SnPbCd2Br4I4 (P-1)

SnPbCd2Br4I4 was derived from PbCdBr2I2 (C2/m; itself a constructed crystal) by replacing 50% of the Pb by Sn in an ordered pattern.

Method
Our DFT code relaxed the cell in r2SCAN+rVV10, with our DFT code's soft PAW datasets, plane waves to 500 eV, Gaussian smearing of 0.02 eV. That geometry also served for the hybrid HSE06 (VASP). A copy was also relaxed with rVV10 (our DFT code).

Computing times, on virtual CPUs of a shared AMD EPYC server
Method | k-points | One run
r2SCAN+rVV10 (our DFT code) | 4×4×3 | 96 s on 2 CPUs
r2SCAN+rVV10 (VASP) | 4×4×3 | not given
rVV10 (our DFT code) | 4×4×3 | 1.8 min on 1 CPU
r2SCAN+rVV10+SOC (our DFT code) | 4×4×3 | 3.9 min on 6 CPUs
mTASK (VASP) | 4×4×3 | not given
LC-ωPBE (VASP) | 2×2×2 | not given
HSE06 (VASP) | 2×2×2 | not given
One run is the wall time to compute the 12-atom cell from scratch, at fixed geometry with those k-points, plus any analysis of its bands, orbitals and charges, which differs between methods.

Spin-orbit coupling is left out of the properties listed below, though the crystal holds I and Pb. The formation energy's elemental references include the Br2 molecule and the I2 molecule.

Structure
The crystal is triclinic, P-1 (No. 2), with a = 7.860 Å, b = 7.974 Å, c = 8.533 Å, α = 105.5°, β = 105.7°, γ = 113.9°. Its sites are Br 2i (0.064, 0.303, 0.845), 2i (0.063, 0.303, 0.338); Cd 1e (1/2, 1/2, 0), 1h (1/2, 1/2, 1/2); I 2i (0.495, 0.226, 0.680), 2i (0.492, 0.224, 0.179); Sn 1a (0, 0, 0); Pb 1b (0, 0, 1/2).

Properties
Property | r2SCAN+rVV10 | HSE06 | rVV10
Band gap (eV) | 2.42 | 2.91 | 1.82
Formation energy (eV/atom) | −1.044 | n/a | −1.013
Volume per atom (Å³) | 35.41 | n/a | 35.89
Bulk modulus (GPa) | n/a | n/a | 19
Harmonic-mean electron mass (m_e) | 0.603 | n/a | 0.324

In r2SCAN+rVV10 the gap is indirect; the valence edge is mainly I p, Br p and Sn s. LC-ωPBE typically makes a semiconductor's gap 4.5 eV too wide. The hybrid LC-ωPBE in the program VASP disagrees on the band gap, giving 7.45 eV.

Stability
At 0 K, rVV10 finds no imaginary vibration at the zone centre.